Relaxed structures from a DFT study of gaseous HfCp(OMe)3; name: (cyclopentadienyl)trimethoxohafnium

They can include metastable forms and fragments. An ion may have rearranged or come apart. Learned potentials proposed many of the starting structures.

The neutral form of HfCp(OMe)3 (8 C, 14 H, 1 Hf and 3 O atoms, singlet), relaxed in ωB97X-D3(BJ):
26
pbc="F F F"
Hf -0.151 0.227 0.247
C 1.71 -1.246 -0.613
C 0.577 -2.081 -0.471
C -0.406 -1.651 -1.402
C 0.133 -0.561 -2.133
C 1.435 -0.303 -1.641
H 2.626 -1.302 -0.025
H 0.464 -2.892 0.249
H -1.399 -2.082 -1.531
H -0.381 0.003 -2.912
H 2.104 0.489 -1.979
C 2.5 1.875 1.192
O 1.217 1.368 1.022
H 3.228 1.368 0.528
H 2.843 1.741 2.234
H 2.53 2.956 0.962
C -2.37 2.07 -1.338
O -1.491 1.427 -0.476
H -2.305 1.657 -2.364
H -2.148 3.151 -1.394
H -3.414 1.955 -0.994
C -1.473 -1.662 2.591
O -1.001 -0.669 1.741
H -2.567 -1.577 2.727
H -1 -1.587 3.587
H -1.261 -2.672 2.19

The cation of HfCp(OMe)3 (8 C, 14 H, 1 Hf and 3 O atoms, charge +1, doublet), relaxed in ωB97X-D3(BJ):
26
pbc="F F F"
Hf -0.006 0.092 0.209
C 1.556 -1.771 -0.808
C 0.205 -2.276 -0.942
C -0.423 -1.521 -1.913
C 0.53 -0.481 -2.376
C 1.712 -0.628 -1.667
H 2.331 -2.196 -0.165
H -0.21 -3.128 -0.404
H -1.437 -1.651 -2.293
H 0.318 0.258 -3.151
H 2.617 -0.031 -1.773
C 2.227 2.232 1.363
O 1.336 1.284 0.82
H 3.219 2.126 0.895
H 2.327 2.077 2.449
H 1.853 3.251 1.178
C -2.438 1.874 -1.132
O -1.384 1.034 -0.718
H -2.688 1.659 -2.184
H -2.137 2.93 -1.047
H -3.33 1.696 -0.512
C -1.257 -1.387 2.881
O -0.703 -0.837 1.707
H -2.304 -1.065 2.991
H -0.685 -1.053 3.761
H -1.226 -2.487 2.832

The anion of HfCp(OMe)3 (8 C, 14 H, 1 Hf and 3 O atoms, charge -1, doublet), relaxed in ωB97X-D3(BJ):
26
pbc="F F F"
Hf -0.021 0.251 0.15
C 1.705 1.946 -0.72
C 2.39 0.951 0.037
C 2.347 -0.256 -0.716
C 1.606 -0.015 -1.9
C 1.218 1.346 -1.902
H 1.508 2.97 -0.403
H 2.924 1.108 0.975
H 2.745 -1.219 -0.397
H 1.361 -0.753 -2.665
H 0.586 1.832 -2.646
C 0.197 -2.849 -0.77
O -0.069 -1.792 0.068
H 1.256 -2.874 -1.116
H 0.006 -3.824 -0.269
H -0.432 -2.833 -1.688
C -1.432 -1.039 2.659
O -1.195 0.007 1.786
H -2.481 -1.02 3.031
H -1.26 -2.026 2.183
H -0.776 -0.987 3.557
C -2.466 2.218 0.161
O -1.155 1.923 -0.178
H -3.186 1.854 -0.607
H -2.759 1.761 1.127
H -2.618 3.317 0.243
